Relaxed point defects in SbAsSe3 (Pnma)

Each is one defect in a periodic cell, named by the atoms that it adds and removes. Nearby atoms may have rearranged, and its site needn't be the most stable one. Unless it was free, the lattice is the bulk crystal's, which may come from another functional.

Si in place of one Sb atom (As12Sb11Se36Si, atomic moments summing to 0.6 μB), relaxed in HSE06:
60
Lattice="9.6193 0 0 0 11.6165 0 0 0 13.8664" pbc="T T T"
Se 8.18 2.762 0.435
Se 8.035 6.768 0.397
Se 8.163 10.756 0.427
As 3.366 2.871 0.752
As 3.364 10.649 0.75
As 3.319 6.766 0.866
Si 0.452 0.982 1.412
Se 4.762 1.001 1.661
Se 4.711 4.845 1.719
Se 4.717 8.778 1.712
Sb 0.217 4.792 1.834
Sb 0.212 8.782 1.828
Se 1.664 2.682 2.707
Se 1.676 10.896 2.696
Se 1.857 6.796 2.879
Se 6.738 2.909 4.097
Se 6.748 6.783 4.07
Se 6.74 10.656 4.096
Sb 5.117 0.965 5.106
Sb 5.134 4.838 5.089
Sb 5.136 8.704 5.086
Se 9.586 1.004 5.328
Se 9.604 4.869 5.32
Se 9.608 8.767 5.319
As 8.2 2.868 6.242
As 8.204 6.742 6.22
As 8.202 10.62 6.233
Se 3.207 2.895 6.568
Se 3.198 6.761 6.576
Se 3.205 10.631 6.565
Se 6.402 4.866 7.341
Se 6.397 8.704 7.342
Se 6.386 0.978 7.352
As 1.397 0.993 7.671
As 1.416 4.876 7.69
As 1.415 8.736 7.694
Se 0.017 2.858 8.602
Se 0.005 6.735 8.596
Se 0.018 10.605 8.608
Sb 4.48 2.906 8.818
Sb 4.495 6.776 8.808
Sb 4.485 10.645 8.811
Se 2.888 0.956 9.821
Se 2.876 4.83 9.837
Se 2.88 8.7 9.837
Se 7.681 0.962 11.02
Se 7.67 8.712 11.049
Se 7.658 4.823 11.065
Sb 9.341 2.899 11.983
Sb 9.334 6.773 12.036
Sb 9.347 10.655 11.991
Se 4.843 10.607 12.241
Se 4.842 2.87 12.258
Se 4.868 6.737 12.264
As 6.225 0.984 13.134
As 6.237 8.734 13.146
As 6.228 4.875 13.171
Se 1.668 0.975 13.309
Se 1.557 4.865 13.491
Se 1.558 8.708 13.483

Si in place of one Sb atom (As12Sb11Se36Si, charge -1), relaxed in HSE06:
60
Lattice="9.6193 0 0 0 11.6165 0 0 0 13.8664" pbc="T T T"
Se 8.004 2.886 0.403
Se 8.029 6.765 0.384
Se 8.024 10.655 0.401
As 3.348 2.855 0.776
As 3.409 6.76 0.755
As 3.364 10.655 0.769
Se 4.786 4.872 1.648
Se 4.785 8.762 1.65
Se 4.79 1.004 1.653
Si 0.393 0.964 1.82
Sb 0.295 4.792 1.855
Sb 0.294 8.762 1.854
Se 1.875 2.808 2.811
Se 1.873 10.769 2.801
Se 1.903 6.786 2.856
Se 6.741 2.914 4.059
Se 6.751 6.787 4.053
Se 6.741 10.66 4.059
Sb 5.125 0.967 5.06
Sb 5.131 4.838 5.055
Sb 5.132 8.715 5.056
Se 9.597 1.014 5.285
Se 9.6 4.875 5.287
Se 9.601 8.766 5.284
As 8.208 2.873 6.203
As 8.199 6.747 6.193
As 8.209 10.62 6.202
Se 3.226 2.903 6.541
Se 3.227 10.631 6.542
Se 3.225 6.766 6.561
Se 6.394 0.981 7.315
Se 6.403 4.864 7.308
Se 6.405 8.715 7.31
As 1.406 1.002 7.63
As 1.423 4.874 7.661
As 1.424 8.744 7.661
Se 0.028 2.858 8.569
Se 0.025 6.736 8.571
Se 0.027 10.613 8.567
Sb 4.492 2.902 8.803
Sb 4.496 6.779 8.816
Sb 4.492 10.658 8.803
Se 2.886 0.961 9.796
Se 2.876 4.829 9.804
Se 2.875 8.708 9.802
Se 7.713 0.954 11.011
Se 7.702 4.824 11.005
Se 7.706 8.706 11
Sb 9.297 6.775 12.007
Sb 9.334 2.886 12.081
Sb 9.341 10.668 12.073
Se 4.837 2.864 12.189
Se 4.837 6.746 12.23
Se 4.834 10.62 12.194
As 6.217 0.989 13.084
As 6.25 4.825 13.12
As 6.255 8.764 13.116
Se 1.582 4.842 13.49
Se 1.583 8.731 13.49
Se 1.541 0.978 13.555

C in place of one As atom (As11CSb12Se36, charge -1), loosely relaxed in r2SCAN+rVV10:
60
Lattice="9.6193 0 0 0 11.6165 0 0 0 13.8664" pbc="T T T"
Se 8 6.761 0.318
Se 7.999 2.9 0.383
Se 8.005 10.621 0.383
As 3.359 2.875 0.718
As 3.383 6.747 0.728
As 3.363 10.639 0.722
Se 4.818 4.891 1.632
Se 4.828 8.75 1.615
Se 4.775 0.996 1.673
Sb 0.244 4.851 1.846
Sb 0.247 8.705 1.879
Sb 0.245 0.972 1.965
Se 1.899 2.94 2.892
Se 1.934 6.782 2.87
Se 1.911 10.632 2.895
Se 6.735 2.937 4.031
Se 6.771 6.787 4.019
Se 6.824 10.655 3.993
Sb 5.114 0.994 5.003
Sb 5.015 4.817 5.099
Sb 5.092 8.704 5.086
Se 0.139 0.987 5.221
Se 0.019 4.857 5.221
Se 0.082 8.745 5.228
As 8.293 10.678 6.037
As 8.324 2.759 6.117
As 8.212 6.706 6.132
Se 3.288 2.866 6.424
Se 3.253 6.818 6.506
Se 3.158 10.675 6.539
Se 6.457 0.951 7.245
Se 6.416 4.845 7.335
Se 6.415 8.761 7.335
As 1.521 8.844 7.622
As 1.429 4.861 7.685
Se 0.038 6.683 8.568
Se 0.088 2.56 8.693
Sb 4.557 2.878 8.685
Sb 4.525 10.698 8.737
Se 0.128 10.895 8.696
Sb 4.601 6.79 8.783
C 0.986 0.939 9.041
Se 2.946 4.814 9.773
Se 2.948 8.725 9.79
Se 2.676 0.981 9.858
Se 7.666 4.808 10.911
Se 7.704 8.709 10.9
Se 7.62 0.946 10.988
Sb 9.3 2.887 11.95
Sb 9.318 6.762 11.885
Sb 9.333 10.65 11.964
Se 4.759 2.838 12.198
Se 4.779 6.736 12.167
Se 4.766 10.623 12.194
As 6.185 0.982 13.118
As 6.207 4.866 13.098
As 6.21 8.733 13.094
Se 1.586 4.837 13.443
Se 1.564 0.979 13.519
Se 1.554 8.723 13.454

C in place of one As atom (As11CSb12Se36, charge +1), loosely relaxed in r2SCAN+rVV10:
60
Lattice="9.6193 0 0 0 11.6165 0 0 0 13.8664" pbc="T T T"
Se 8.024 2.908 0.386
Se 8.098 6.783 0.376
Se 8.017 10.638 0.364
As 3.41 2.887 0.825
As 3.332 6.783 0.822
As 3.403 10.649 0.808
Se 4.84 1.011 1.708
Se 4.84 4.879 1.656
Se 4.845 8.764 1.653
Sb 0.201 4.859 1.834
Sb 0.216 8.726 1.834
Sb 0.33 0.977 1.898
Se 1.919 2.925 2.92
Se 1.913 6.796 2.891
Se 1.935 10.663 2.92
Se 6.896 6.786 3.881
Se 6.784 2.875 4.011
Se 6.779 10.655 4.095
Sb 5.196 4.825 4.814
Sb 5.131 8.72 4.989
Sb 4.971 0.949 5.169
Se 0.09 4.816 5.243
Se 0.116 8.735 5.225
Se 0.181 0.977 5.775
As 8.169 6.75 6.092
As 8.127 3.148 6.214
As 8.217 10.376 6.216
Se 3.346 3.001 6.447
Se 3.35 10.53 6.479
Se 3.113 6.757 6.677
Se 6.504 4.947 7.159
Se 6.515 8.566 7.239
Se 6.347 0.979 7.391
As 1.488 4.865 7.53
As 1.526 8.486 7.542
C 0.194 1.011 7.632
Se 0.002 2.631 8.536
Se 9.616 6.668 8.506
Se 0.184 11.041 8.57
Sb 4.563 2.856 8.784
Sb 4.574 10.677 8.808
Sb 4.339 6.729 9.337
Se 3.072 0.96 9.804
Se 2.736 4.728 9.914
Se 2.771 8.736 9.919
Se 7.734 4.831 10.93
Se 7.73 8.719 10.914
Se 7.649 0.974 10.982
Sb 9.358 2.898 12.003
Sb 9.409 6.788 11.964
Sb 9.322 10.676 11.952
Se 4.798 2.889 12.205
Se 4.78 6.734 12.175
Se 4.787 10.625 12.212
As 6.241 4.819 13.045
As 6.202 1.004 13.104
As 6.232 8.798 13.076
Se 1.588 0.985 13.497
Se 1.588 4.844 13.481
Se 1.611 8.74 13.485

C in place of one As atom (As11CSb12Se36, atomic moments summing to 0.5 μB), loosely relaxed in r2SCAN+rVV10:
60
Lattice="9.6193 0 0 0 11.6165 0 0 0 13.8664" pbc="T T T"
Se 7.996 6.765 0.345
Se 8.004 2.908 0.401
Se 8.005 10.615 0.407
As 3.374 2.876 0.732
As 3.375 6.76 0.749
As 3.376 10.639 0.728
Se 4.834 4.889 1.627
Se 4.828 8.748 1.631
Se 4.788 1.006 1.682
Sb 0.264 0.972 1.932
Sb 0.255 4.848 1.87
Sb 0.264 8.706 1.886
Se 1.908 2.937 2.909
Se 1.954 6.782 2.89
Se 1.919 10.645 2.908
Se 6.743 2.938 4.026
Se 6.785 6.785 4.024
Se 6.745 10.635 3.992
Sb 5.045 0.987 4.998
Sb 5.052 4.8 5.069
Sb 5.056 8.73 5.054
Se 0.082 0.962 5.194
Se 0.052 4.889 5.247
Se 0.059 8.742 5.219
As 8.26 10.687 6.028
As 8.273 2.743 6.104
As 8.235 6.745 6.078
Se 3.227 2.899 6.421
Se 3.195 10.667 6.457
Se 3.168 6.792 6.602
Se 6.425 0.97 7.225
Se 6.354 8.733 7.342
Se 6.372 4.843 7.351
As 1.485 4.91 7.682
As 1.523 8.741 7.703
Se 0.091 2.517 8.639
Se 0.07 6.762 8.602
Sb 4.541 2.908 8.656
Sb 4.567 10.647 8.658
Se 0.1 10.895 8.663
Sb 4.618 6.767 8.85
C 1.041 0.918 8.868
Se 2.702 0.949 9.759
Se 2.95 4.813 9.806
Se 2.959 8.729 9.808
Se 7.696 4.816 10.911
Se 7.702 8.716 10.919
Se 7.633 0.957 11.005
Sb 9.329 6.764 11.939
Sb 9.317 2.9 11.987
Sb 9.33 10.653 11.998
Se 4.766 2.835 12.202
Se 4.782 6.741 12.172
Se 4.766 10.632 12.2
As 6.194 0.984 13.125
As 6.208 4.865 13.097
As 6.212 8.738 13.09
Se 1.589 0.977 13.5
Se 1.585 4.847 13.466
Se 1.581 8.727 13.471

C in place of one As atom (As11CSb12Se36, charge +1), relaxed in HSE06:
60
Lattice="9.6193 0 0 0 11.6165 0 0 0 13.8664" pbc="T T T"
Se 8.025 10.621 0.344
Se 8.039 2.909 0.371
Se 8.109 6.786 0.379
As 3.408 2.883 0.826
As 3.338 6.775 0.824
As 3.408 10.649 0.802
Se 4.812 8.762 1.648
Se 4.799 1.009 1.7
Se 4.797 4.871 1.661
Sb 0.357 0.974 1.848
Sb 0.209 4.865 1.797
Sb 0.235 8.719 1.796
Se 1.894 6.796 2.84
Se 1.906 2.922 2.856
Se 1.937 10.667 2.855
Se 6.906 6.78 3.906
Se 6.749 2.889 4.042
Se 6.751 10.658 4.152
Sb 5.223 4.846 4.831
Sb 5.155 8.734 5.015
Sb 4.955 0.971 5.218
Se 0.065 4.804 5.263
Se 0.1 8.746 5.258
Se 0.114 0.971 5.788
As 8.169 6.755 6.083
As 8.099 3.158 6.22
As 8.203 10.372 6.254
Se 3.373 3.009 6.463
Se 3.372 10.511 6.485
Se 3.081 6.759 6.699
Se 6.51 4.963 7.148
Se 6.512 8.553 7.232
Se 6.334 0.978 7.393
As 1.48 4.881 7.527
C 0.148 1.023 7.644
As 1.525 8.462 7.557
Se 9.583 2.644 8.523
Se 0.014 6.657 8.499
Se 0.158 11.059 8.568
Sb 4.567 2.851 8.767
Sb 4.582 10.675 8.782
Sb 4.329 6.713 9.351
Se 3.109 0.953 9.756
Se 2.754 4.719 9.883
Se 2.808 8.727 9.897
Se 7.676 0.97 11.032
Se 7.748 4.832 10.979
Se 7.745 8.719 10.965
Sb 9.354 2.898 12.028
Sb 9.406 6.792 12.011
Sb 9.324 10.672 11.978
Se 4.846 2.882 12.191
Se 4.82 6.726 12.165
Se 4.838 10.637 12.201
As 6.254 4.803 13.015
As 6.221 1.004 13.095
As 6.255 8.82 13.065
Se 1.587 0.98 13.479
Se 1.574 4.854 13.481
Se 1.598 8.732 13.479

C in place of one As atom (As11CSb12Se36, atomic moments summing to 0.5 μB), loosely relaxed in HSE06:
60
Lattice="9.6193 0 0 0 11.6165 0 0 0 13.8664" pbc="T T T"
Se 7.942 6.71 0.337
Se 8.019 2.936 0.373
Se 8.069 10.624 0.438
As 3.383 2.801 0.639
As 3.371 6.761 0.717
As 3.385 10.645 0.719
Se 4.848 4.949 1.559
Se 4.793 8.771 1.614
Se 4.738 0.947 1.679
Sb 0.296 8.729 1.839
Sb 0.279 1.002 1.856
Sb 0.366 4.825 1.9
Se 2.009 6.793 2.825
Se 1.893 2.927 2.913
Se 1.882 10.643 2.851
Se 6.733 10.616 4.001
Se 6.69 2.95 4.075
Se 6.801 6.803 4.081
Sb 5.049 1.082 5.035
Sb 5.086 8.8 5.038
Sb 5.095 4.773 5.088
Se 0.041 0.783 5.211
Se 0.059 8.763 5.18
Se 0.112 5.14 5.322
As 8.256 6.896 6.041
As 8.239 10.578 5.977
As 8.328 2.436 6.36
Se 3.254 2.912 6.374
Se 3.275 10.7 6.461
Se 3.177 6.784 6.634
Se 6.506 0.992 7.209
Se 6.259 8.742 7.343
Se 6.3 4.804 7.402
As 1.447 5.241 7.498
As 1.527 8.871 7.791
Se 0.075 2.324 8.543
Se 0.125 6.966 8.646
C 1.031 0.718 8.691
Sb 4.43 2.945 8.659
Sb 4.499 10.636 8.705
Se 0.029 10.72 8.712
Sb 4.668 6.686 8.804
Se 2.617 0.884 9.693
Se 3.031 4.819 9.815
Se 2.975 8.766 9.802
Se 7.71 4.819 10.91
Se 7.607 0.942 11.044
Se 7.719 8.727 10.989
Sb 9.226 2.911 11.952
Sb 9.285 6.748 11.976
Sb 9.316 10.623 12.036
Se 4.842 6.803 12.165
Se 4.813 10.614 12.229
Se 4.744 2.749 12.263
As 6.199 0.967 13.139
As 6.2 8.718 13.135
As 6.208 4.961 13.189
Se 1.529 8.708 13.432
Se 1.623 1.028 13.502
Se 1.598 4.842 13.491

C in place of one As atom (As11CSb12Se36, charge -1), loosely relaxed in HSE06:
60
Lattice="9.6193 0 0 0 11.6165 0 0 0 13.8664" pbc="T T T"
Se 8.004 6.757 0.316
Se 8.01 2.901 0.377
Se 8.015 10.62 0.373
As 3.366 2.874 0.71
As 3.381 6.744 0.716
As 3.366 10.646 0.719
Se 4.782 4.896 1.629
Se 4.79 8.752 1.602
Se 4.747 0.994 1.662
Sb 0.267 4.842 1.818
Sb 0.27 8.713 1.843
Sb 0.271 0.973 1.904
Se 1.891 2.934 2.846
Se 1.921 6.782 2.814
Se 1.903 10.639 2.849
Se 6.834 10.646 4.035
Se 6.72 2.935 4.096
Se 6.761 6.797 4.076
Sb 5.156 0.987 5.024
Sb 5.021 4.804 5.14
Sb 5.115 8.693 5.11
Se 0.098 0.984 5.228
Se 9.584 4.856 5.228
Se 0.055 8.743 5.242
As 8.289 10.675 6.038
As 8.216 6.702 6.145
As 8.321 2.741 6.157
Se 3.313 2.856 6.417
Se 3.261 6.824 6.502
Se 3.135 10.665 6.557
Se 6.456 0.949 7.243
Se 6.4 4.845 7.338
Se 6.389 8.774 7.337
As 1.53 8.882 7.607
As 1.41 4.854 7.678
Se 0.067 6.648 8.567
Se 0.109 2.54 8.702
Sb 4.536 2.889 8.66
Sb 4.582 6.8 8.736
Sb 4.494 10.693 8.719
Se 0.164 10.901 8.707
C 1.021 0.928 9.007
Se 2.954 4.809 9.709
Se 2.955 8.729 9.746
Se 2.704 0.988 9.814
Se 7.707 8.712 10.946
Se 7.633 0.951 11.022
Se 7.667 4.813 10.973
Sb 9.293 6.771 11.919
Sb 9.277 2.892 11.975
Sb 9.309 10.647 11.982
Se 4.792 2.838 12.208
Se 4.815 6.739 12.177
Se 4.807 10.628 12.203
As 6.194 0.986 13.116
As 6.201 4.873 13.115
As 6.204 8.74 13.11
Se 1.579 4.84 13.449
Se 1.574 0.99 13.509
Se 1.545 8.727 13.454

Ti in place of one As atom (As11Sb12Se36Ti, charge +1), loosely relaxed in r2SCAN+rVV10:
60
Lattice="9.6193 0 0 0 11.6165 0 0 0 13.8664" pbc="T T T"
Se 8.07 2.892 0.351
Se 8.061 6.765 0.373
Se 8.078 10.646 0.361
As 3.449 2.89 0.782
As 3.444 6.763 0.78
As 3.447 10.636 0.794
Se 4.878 1 1.681
Se 4.88 4.878 1.671
Se 4.878 8.753 1.673
Sb 0.297 0.97 1.859
Sb 0.314 4.832 1.879
Sb 0.3 8.713 1.87
Se 1.972 2.914 2.909
Se 1.965 6.785 2.904
Se 1.963 10.661 2.905
Se 6.765 2.891 4.041
Se 6.721 6.782 4.02
Se 6.773 10.663 4.036
Sb 5.12 0.968 5.02
Sb 5.118 4.815 4.971
Sb 5.101 8.696 4.989
Se 9.596 4.896 5.298
Se 9.601 8.725 5.283
Se 0.082 0.992 5.412
As 8.192 6.767 6.224
As 8.162 10.611 6.23
As 8.192 2.918 6.293
Se 3.206 6.78 6.548
Se 3.111 2.813 6.594
Se 3.098 10.731 6.636
Se 6.389 0.97 7.322
Se 6.372 4.804 7.297
Se 6.351 8.757 7.305
Ti 1.461 0.947 7.561
As 1.392 4.879 7.654
As 1.42 8.703 7.658
Se 0.035 2.829 8.519
Se 0.065 10.685 8.545
Se 9.6 6.747 8.583
Sb 4.496 6.77 8.848
Sb 4.48 2.894 8.87
Sb 4.477 10.652 8.912
Se 2.808 0.972 9.8
Se 2.844 4.836 9.849
Se 2.851 8.685 9.866
Se 7.716 0.954 10.95
Se 7.716 4.834 10.951
Se 7.727 8.699 10.95
Sb 9.387 2.908 11.955
Sb 9.4 6.776 11.993
Sb 9.394 10.645 11.962
Se 4.824 2.863 12.185
Se 4.82 6.74 12.184
Se 4.82 10.609 12.179
As 6.262 0.984 13.075
As 6.264 4.856 13.068
As 6.261 8.723 13.062
Se 1.63 0.976 13.481
Se 1.634 4.843 13.485
Se 1.631 8.72 13.481

Ti in place of one As atom (As11Sb12Se36Ti, charge -1), loosely relaxed in r2SCAN+rVV10:
60
Lattice="9.6193 0 0 0 11.6165 0 0 0 13.8664" pbc="T T T"
Se 8.019 2.906 0.351
Se 8.012 6.767 0.351
Se 8.037 10.632 0.367
As 3.379 2.927 0.753
As 3.359 6.777 0.768
As 3.382 10.617 0.771
Se 4.802 1.033 1.652
Se 4.782 4.872 1.651
Se 4.773 8.749 1.677
Sb 0.218 0.972 1.916
Sb 0.257 4.853 1.915
Sb 0.221 8.731 1.896
Se 1.921 2.918 2.882
Se 1.917 6.788 2.887
Se 1.882 10.67 2.909
Se 6.767 10.637 3.849
Se 6.832 2.945 3.88
Se 6.688 6.808 3.907
Sb 5.288 0.979 4.814
Sb 5.247 4.858 5.004
Sb 5.217 8.713 5.056
Se 0.162 4.921 5.199
Se 0.148 8.699 5.217
Se 0.258 1.071 5.44
As 8.376 2.95 6.206
As 8.335 6.677 6.241
As 8.333 10.394 6.228
Se 3.184 2.746 6.694
Se 3.302 6.804 6.651
Se 3.129 10.8 6.811
Se 6.618 1.024 7.123
Se 6.561 4.901 7.264
Se 6.558 8.803 7.276
Ti 1.508 0.951 7.674
As 1.558 4.83 7.727
As 1.556 8.687 7.726
Se 9.581 10.605 8.428
Se 9.614 2.908 8.468
Se 9.576 6.696 8.483
Sb 4.918 2.523 8.634
Sb 4.364 6.755 9.107
Sb 4.262 11.281 9.163
Se 2.819 4.761 9.895
Se 2.666 8.597 9.975
Se 2.15 0.824 10.142
Se 7.704 0.944 10.945
Se 7.677 4.822 10.935
Se 7.669 8.698 10.948
Sb 9.376 2.897 11.971
Sb 9.348 6.779 11.952
Sb 9.426 10.667 11.962
Se 4.776 2.832 12.152
Se 4.768 6.725 12.206
Se 4.782 10.617 12.24
As 6.226 4.819 13.027
As 6.227 0.996 13.073
As 6.27 8.719 13.061
Se 1.482 0.967 13.492
Se 1.535 4.849 13.465
Se 1.557 8.721 13.478

Ti in place of one As atom (As11Sb12Se36Ti, charge -3), relaxed in r2SCAN+rVV10:
60
Lattice="9.6193 0 0 0 11.6165 0 0 0 13.8664" pbc="T T T"
Se 8.121 6.761 0.348
Se 8.116 2.888 0.383
Se 8.066 10.606 0.405
As 3.484 2.894 0.734
As 3.449 6.749 0.733
As 3.474 10.596 0.757
Se 4.892 1.005 1.645
Se 4.863 4.835 1.658
Se 4.869 8.747 1.658
Sb 0.328 4.827 1.873
Sb 0.325 8.705 1.9
Sb 0.222 0.963 1.979
Se 1.956 2.896 2.891
Se 1.997 6.763 2.895
Se 1.974 10.656 2.904
Se 6.714 6.802 3.93
Se 6.82 10.655 3.914
Se 6.777 2.895 3.984
Sb 5.233 0.948 4.987
Sb 5.22 8.723 5.01
Sb 5.14 4.816 5.07
Se 9.612 4.88 5.227
Se 0.043 8.734 5.221
Se 0.198 1.031 5.479
As 8.125 6.759 6.221
As 8.264 10.639 6.247
Se 3.134 2.858 6.334
As 8.313 2.92 6.253
Se 3.234 6.803 6.541
Se 3.045 10.742 6.596
Se 6.49 0.933 7.275
Se 6.463 4.87 7.292
Se 6.468 8.737 7.287
As 1.396 8.747 7.634
As 1.363 4.947 7.695
Ti 1.756 1.054 7.803
Se 0.033 2.919 8.519
Se 9.464 6.763 8.502
Se 9.611 10.652 8.462
Sb 3.856 2.513 8.829
Sb 4.287 11.154 8.838
Sb 4.342 6.796 8.937
Se 2.773 8.732 9.845
Se 2.607 5.013 9.93
Se 2.086 0.629 10.446
Se 7.754 4.792 10.948
Se 7.747 8.68 10.942
Se 7.825 0.934 10.963
Sb 9.507 2.836 11.942
Sb 9.407 6.768 11.906
Sb 0.005 10.722 11.913
Se 4.868 2.825 12.179
Se 4.846 6.697 12.195
Se 4.906 10.602 12.197
As 6.295 4.823 13.028
As 6.352 0.937 13.109
As 6.395 8.757 13.056
Se 1.649 4.843 13.46
Se 1.673 8.696 13.478
Se 1.508 0.944 13.553

Ti in place of one As atom (As11Sb12Se36Ti, charge -2, atomic moments summing to 0.8 μB), loosely relaxed in r2SCAN+rVV10:
60
Lattice="9.6193 0 0 0 11.6165 0 0 0 13.8664" pbc="T T T"
Se 8.093 2.891 0.373
Se 8.099 6.75 0.355
Se 8.092 10.624 0.386
As 3.483 2.899 0.744
As 3.464 6.761 0.732
As 3.484 10.596 0.758
Se 4.896 1.003 1.635
Se 4.868 4.849 1.656
Se 4.871 8.746 1.671
Sb 0.356 4.847 1.909
Sb 0.32 8.716 1.873
Sb 0.243 0.952 1.972
Se 1.986 2.896 2.898
Se 1.997 6.783 2.899
Se 1.972 10.656 2.904
Se 6.801 2.902 3.944
Se 6.78 10.654 3.934
Se 6.704 6.815 3.969
Sb 5.255 0.959 4.934
Sb 5.186 4.829 4.998
Sb 5.149 8.72 5.07
Se 0.002 4.911 5.243
Se 0.021 8.76 5.247
Se 0.164 0.998 5.475
As 8.286 2.881 6.293
As 8.151 6.73 6.266
As 8.273 10.599 6.251
Se 3.023 2.864 6.398
Se 3.221 6.779 6.515
Se 3.055 10.724 6.616
Se 6.459 1.013 7.269
Se 6.457 4.872 7.292
Se 6.413 8.766 7.332
As 1.385 8.74 7.635
Ti 1.738 1.041 7.735
As 1.356 4.887 7.667
Se 0.005 2.908 8.516
Se 9.508 6.748 8.533
Se 9.607 10.632 8.471
Sb 4.276 2.62 8.651
Sb 4.396 6.785 8.866
Sb 4.063 11.138 9.01
Se 2.761 4.807 9.833
Se 2.734 8.646 9.867
Se 2.128 0.719 10.387
Se 7.832 0.94 10.968
Se 7.729 4.814 10.952
Se 7.732 8.682 10.954
Sb 9.388 6.786 11.933
Sb 9.609 10.723 11.935
Sb 9.458 2.901 11.978
Se 4.859 2.823 12.166
Se 4.828 6.708 12.187
Se 4.893 10.595 12.21
As 6.269 4.825 13.028
As 6.343 0.952 13.106
As 6.364 8.741 13.051
Se 1.527 0.956 13.536
Se 1.652 4.848 13.479
Se 1.677 8.696 13.474

Ti in place of one As atom (As11Sb12Se36Ti, atomic moments summing to 0.8 μB), loosely relaxed in r2SCAN+rVV10:
60
Lattice="9.6193 0 0 0 11.6165 0 0 0 13.8664" pbc="T T T"
Se 8.074 10.646 0.345
Se 8.069 2.888 0.351
Se 8.065 6.767 0.373
As 3.444 2.887 0.768
As 3.441 6.763 0.766
As 3.444 10.632 0.779
Se 4.874 1.001 1.667
Se 4.866 4.88 1.668
Se 4.868 8.75 1.673
Sb 0.3 0.965 1.866
Sb 0.308 4.833 1.881
Sb 0.299 8.717 1.866
Se 1.962 2.911 2.907
Se 1.957 6.791 2.898
Se 1.962 10.659 2.904
Se 6.76 2.894 4.039
Se 6.717 6.773 4.029
Se 6.755 10.664 4.037
Sb 5.11 4.806 5.016
Sb 5.092 8.686 5.011
Sb 5.12 0.971 5.052
Se 9.613 4.889 5.284
Se 9.594 8.734 5.277
Se 0.052 0.984 5.363
As 8.2 6.735 6.22
As 8.167 10.596 6.239
As 8.227 2.893 6.283
Se 3.228 6.765 6.526
Se 3.182 2.846 6.63
Se 3.14 10.71 6.61
Se 6.398 0.971 7.343
Se 6.389 4.819 7.319
Se 6.35 8.74 7.313
Ti 1.484 0.972 7.525
As 1.419 4.873 7.681
As 1.36 8.725 7.662
Se 0.029 2.857 8.531
Se 9.588 6.748 8.593
Se 0.031 10.627 8.566
Sb 4.518 6.8 8.806
Sb 4.522 2.908 8.91
Sb 4.46 10.674 8.893
Se 2.824 0.983 9.804
Se 2.849 8.694 9.846
Se 2.854 4.852 9.851
Se 7.708 0.956 10.941
Se 7.713 8.698 10.95
Se 7.709 4.831 10.959
Sb 9.379 2.904 11.946
Sb 9.384 10.648 11.923
Sb 9.396 6.777 11.983
Se 4.819 2.866 12.208
Se 4.82 6.739 12.189
Se 4.819 10.604 12.191
As 6.259 0.976 13.089
As 6.258 4.864 13.085
As 6.264 8.728 13.076
Se 1.626 0.977 13.478
Se 1.621 4.844 13.477
Se 1.624 8.721 13.469

Ti in place of one As atom (As11Sb12Se36Ti, charge +1), relaxed in HSE06:
60
Lattice="9.6193 0 0 0 11.6165 0 0 0 13.8664" pbc="T T T"
Se 8.071 2.888 0.358
Se 8.066 6.764 0.375
Se 8.078 10.643 0.366
As 3.435 2.887 0.779
As 3.431 6.759 0.776
As 3.431 10.632 0.787
Se 4.83 0.996 1.666
Se 4.831 4.876 1.662
Se 4.831 8.751 1.665
Sb 0.32 0.969 1.822
Sb 0.33 4.838 1.841
Sb 0.32 8.712 1.831
Se 1.95 2.915 2.86
Se 1.948 6.787 2.858
Se 1.945 10.656 2.856
Se 6.725 6.782 4.048
Se 6.771 2.896 4.067
Se 6.773 10.663 4.073
Sb 5.165 0.977 5.037
Sb 5.159 4.818 4.995
Sb 5.134 8.698 5.004
Se 9.56 4.902 5.32
Se 9.563 8.719 5.306
Se 0.063 0.989 5.439
As 8.195 6.765 6.247
As 8.2 2.915 6.322
As 8.168 10.604 6.255
Se 3.095 2.786 6.592
Se 3.213 6.781 6.55
Se 3.09 10.741 6.628
Se 6.39 0.978 7.322
Se 6.377 4.797 7.294
Se 6.339 8.775 7.295
Ti 1.471 0.94 7.551
As 1.41 4.881 7.641
As 1.423 8.716 7.648
Se 0.071 2.833 8.509
Se 0.09 10.679 8.543
Se 0.028 6.75 8.562
Sb 4.444 2.887 8.837
Sb 4.47 6.758 8.818
Sb 4.442 10.664 8.874
Se 2.8 0.974 9.78
Se 2.847 4.832 9.816
Se 2.864 8.686 9.821
Se 7.734 0.955 10.99
Se 7.735 4.836 10.998
Se 7.744 8.699 10.999
Sb 9.36 2.904 11.997
Sb 9.38 6.775 12.031
Sb 9.37 10.647 12.005
Se 4.867 2.869 12.199
Se 4.858 6.742 12.192
Se 4.864 10.606 12.186
As 6.269 0.985 13.072
As 6.273 4.863 13.072
As 6.268 8.724 13.066
Se 1.621 0.982 13.479
Se 1.624 4.846 13.481
Se 1.62 8.717 13.474
